Relaxed structures: amorphous Hf52Nb37Ta11 oxide

A learned potential made each cell by melting and quenching, and DFT then relaxed it at 0 K.

A cell of the glass, with its volume free (Hf16Nb11O67Ta3), relaxed in r2SCAN+rVV10:
97
Lattice="10.8761 0 0 0 10.8761 0 0 0 10.8761" pbc="T T T"
Hf 1.378 9.293 0.027
O 1.401 0.845 0.224
O 8.759 5.174 0.215
Nb 6.284 1.353 0.336
O 7.487 2.909 0.672
O 9.059 7.492 0.744
O 3.273 9.854 0.711
O 10.216 2.582 0.829
Hf 9.994 0.58 1.061
Hf 3.236 1.093 1.128
O 1.246 7.647 1.103
O 5.017 8.003 1.07
O 7.899 0.36 1.173
O 5.198 2.773 1.427
Nb 0.98 3.617 1.406
O 10.751 5.318 1.625
O 5.442 0.299 1.699
O 6.864 5.657 1.787
O 0.325 10.162 2.036
Nb 8.942 6.064 2.121
O 2.224 2.422 2.213
Nb 6.577 3.931 2.28
O 2.152 4.884 2.509
Hf 4.185 8.957 2.597
Nb 1.342 6.605 2.68
O 8.55 4.245 2.925
O 3.251 10.875 2.887
O 9.449 0.973 3.018
Hf 7.065 0.171 3.1
O 10.352 7.2 3.123
O 2.769 7.693 3.197
O 6.155 9.192 3.228
O 7.192 2.194 3.49
O 0.115 3.286 3.629
O 8.154 6.923 3.811
O 5.717 4.229 3.978
Hf 0.066 10.738 3.979
Hf 9.194 2.673 4.203
O 5.418 7.086 4.224
O 8.098 9.9 4.419
O 5.467 0.733 4.518
O 1.543 0.983 4.607
O 0.924 5.871 4.577
Ta 7.033 8.171 4.649
Nb 3.409 0.696 4.687
Hf 1.735 3.925 4.694
O 3.902 9.451 4.745
O 3.682 2.559 4.998
O 3.308 5.155 5.04
O 10.624 9.213 5.148
Hf 5.879 2.591 5.255
Hf 10.204 6.983 5.265
O 9.804 0.925 5.386
Nb 4.879 5.809 5.528
O 7.856 3.042 5.748
O 9.322 5.312 5.81
O 8.581 8.245 6.164
O 6.092 8.932 6.286
O 6.836 6.54 6.351
Nb 9.146 10.213 6.384
O 3.277 0.141 6.521
O 0.985 3.722 6.461
O 5.67 4.291 6.507
Ta 4.046 9.067 6.56
O 7.644 0.553 6.672
Hf 7.741 4.727 6.815
O 4.239 7.12 6.751
O 2.278 8.644 7.04
O 0.236 7.037 7.069
O 5.381 1.592 7.476
O 10.455 10.49 7.624
Nb 7.115 7.902 7.8
Nb 1.664 7.288 8.223
O 7.882 9.592 8.219
O 4.797 10 8.197
Ta 6.634 0.358 8.277
O 2.238 5.538 8.342
Hf 3.569 0.94 8.409
O 2.017 2.13 8.395
Hf 1.036 3.909 8.442
O 7.8 4.15 8.635
O 8.494 6.844 8.596
Hf 0.511 0.712 9.023
O 10.344 2.449 8.952
O 5.849 7.648 9.072
O 2.191 10.476 9.066
O 10.392 4.994 9.31
O 7.493 1.567 9.459
O 0.297 7.789 9.603
O 2.85 8.097 9.701
Nb 9.655 6.615 10.04
Hf 8.87 3.407 10.054
O 6.125 10.46 10.13
O 4.364 1.429 10.258
Hf 4.671 8.843 10.265
O 10.405 10.319 10.306
O 1.599 3.81 10.605

A cell of the glass, with its volume free (Hf16Nb11O67Ta3), relaxed in r2SCAN+rVV10:
97
Lattice="10.6995 0 0 0 10.6995 0 0 0 10.6995" pbc="T T T"
O 1.829 7.804 0.129
Ta 2.084 3.844 0.193
Hf 8.564 7.954 0.347
O 6.433 3.941 0.447
O 10.368 1.592 0.558
O 2.933 5.535 0.645
O 4.585 8.3 0.729
O 5.365 1.14 0.777
Nb 1.329 0.488 0.929
O 9.26 5.939 0.886
O 8.631 9.975 0.944
Hf 0.525 6.404 0.973
O 2.098 2.132 1.288
Hf 7.031 2.127 1.331
O 6.99 7.427 1.349
O 0.554 4.133 1.437
O 8.643 3.518 1.542
O 10.191 8.185 1.648
O 2.099 9.755 1.972
Ta 10.185 2.534 2.267
Hf 5.717 8.279 2.534
O 0.177 0.552 2.623
O 8.438 1.209 2.616
O 1.422 6.648 2.7
O 4.272 4.679 2.867
Hf 9.461 9.79 2.89
O 3.805 7.591 3.136
Nb 1.945 8.337 3.249
O 5.142 10.091 3.249
O 6.351 2.356 3.351
O 3.682 1.616 3.506
O 7.683 8.971 3.516
O 0.827 2.72 3.686
Nb 4.657 3.265 3.908
O 0.204 8.636 4.122
O 5.97 7.068 4.155
O 9.134 3.096 4.272
Nb 7.779 1.437 4.609
Hf 4.171 6.149 4.583
O 8.795 6.227 4.56
Nb 4.319 0.209 4.656
O 9.069 0.214 4.824
O 0.339 5.1 4.839
O 2.804 9.61 4.762
O 5.93 4.551 4.895
O 2.197 7.218 5.044
O 3.37 4.268 5.142
Hf 7.615 7.757 5.141
Nb 0.276 3.37 5.337
O 6.313 0.298 5.377
Hf 7.836 4.641 5.486
Hf 0.072 6.992 5.576
O 4.434 2.063 5.735
O 7.434 2.606 6.154
O 4.31 7.215 6.318
O 9.299 8.245 6.263
O 1.393 1.959 6.414
Ta 2.951 8.473 6.527
O 4.301 10.001 6.55
O 7.435 6.103 6.712
Nb 3.139 3.054 6.764
O 9.58 3.585 6.825
O 1.535 4.301 6.875
O 6.887 8.491 6.946
O 1.25 7.618 7.185
O 9.992 6.074 7.353
Hf 6.189 10.223 7.373
O 1.786 9.939 7.624
O 4.137 4.289 7.799
O 7.789 0.532 7.962
Hf 8.483 7.394 7.994
O 3.301 1.693 8.1
Hf 8.209 2.486 8.11
Hf 0.186 4.581 8.3
Hf 1.326 1.03 8.352
O 10.021 1.419 8.423
O 7.099 4.173 8.689
O 3.234 7.99 8.703
O 5.685 2.15 8.762
Hf 1.163 8.515 9.054
O 5.221 10.196 9.145
O 1.372 2.984 9.329
Nb 5.285 4.114 9.289
O 8.153 9.045 9.282
O 9.381 3.856 9.504
O 10.158 7.594 9.512
O 5.021 5.94 9.73
O 7.793 6.402 9.671
Hf 9 0.147 9.79
Nb 4.517 1.049 9.814
O 1.046 5.385 9.894
O 0.377 10.265 9.935
O 2.639 0.438 10.108
O 7.883 1.747 10.23
O 3.899 3.201 10.365
Nb 3.693 7.149 10.384
Nb 8.143 4.745 10.585

A cell of the glass, with its volume free (Hf16Nb11O67Ta3), relaxed in r2SCAN+rVV10:
97
Lattice="10.8244 0 0 0 10.8244 0 0 0 10.8244" pbc="T T T"
O 6.371 3.082 0.122
O 10.707 6.496 0.262
O 6.924 0.16 0.538
O 8.479 4.457 0.473
O 4.656 5.922 0.509
O 2.833 3.308 0.833
Hf 6.488 4.924 0.921
O 2.181 6.299 0.869
Ta 7.246 8.639 1.053
O 8.791 1.871 1.22
O 0.105 3.626 1.155
O 7.297 6.859 1.302
O 2.782 9.595 1.282
Hf 1.324 2.132 1.639
Ta 3.343 4.897 1.588
O 8.545 9.757 2.128
Hf 9.124 3.662 2.323
Hf 0.723 6.634 2.324
O 0.227 8.597 2.326
Nb 7.789 0.749 2.479
O 0.818 0.293 2.612
O 4.958 4.555 2.555
O 5.974 8.955 2.631
O 7.41 4.731 2.78
O 9.862 5.577 2.807
Nb 2.048 9.708 2.906
O 2.161 5.089 3.1
O 6.105 0.608 3.194
O 2.356 7.763 3.322
O 7.952 2.4 3.492
O 2.329 2.491 3.467
Nb 9.989 9.57 3.683
O 3.505 10.686 3.686
O 10.493 3.001 3.824
O 9.09 0.38 4.077
O 9.003 8.166 4.202
Nb 5.31 9.844 4.173
Hf 6.019 4.55 4.391
Hf 8.642 6.173 4.353
O 6.702 6.594 4.424
O 0.692 6.328 4.517
Hf 1.213 4.074 4.724
O 0.706 9.537 4.802
Hf 3.601 1.744 4.903
O 4.22 8.39 4.947
O 5.13 2.964 4.969
O 8.038 4.295 5.137
O 4.141 5.924 5.141
Nb 2.516 6.941 5.127
Hf 8.993 2.541 5.345
O 6.567 9.135 5.544
O 5.095 0.339 5.651
O 2.218 0.643 5.92
O 2.557 3.218 5.975
Hf 5.615 7.289 5.956
O 10.463 4.212 6.093
O 7.577 1.334 6.19
O 9.074 6.636 6.249
O 6.155 5.269 6.547
O 1.794 5.531 6.481
O 2.279 8.122 6.537
Nb 1.686 9.971 6.754
O 10.105 1.865 6.923
Nb 6.788 10.675 6.967
Nb 10.348 5.809 7.266
O 8.2 9.614 7.563
O 0.107 10.401 7.681
Hf 2.539 4.132 7.862
O 5.257 7.371 7.933
O 5.345 9.931 8.113
O 4.46 3.625 8.214
Nb 6.166 4.391 8.203
O 0.058 7.516 8.18
O 2.64 10.281 8.277
O 7.51 3.208 8.381
O 1.566 2.502 8.48
Nb 10.784 1.522 8.554
O 9.174 5.343 8.589
O 6.818 0.861 8.841
O 0.894 5.1 8.943
O 3.206 5.9 9.003
Hf 9.668 9.262 8.991
O 9.44 0.38 9.56
O 9.803 2.814 9.551
O 6.284 5.641 9.61
Nb 4.585 7.034 9.616
Hf 1.393 7.067 9.78
O 3.149 8.246 9.902
Ta 5.643 10.521 9.885
Hf 7.906 2.039 10.119
O 0.658 9.011 10.096
Hf 10.156 4.718 10.291
Hf 2.272 10.26 10.255
O 4.085 0.442 10.402
O 8.425 8.66 10.387
O 5.705 8.655 10.588
O 1.217 1.048 10.765
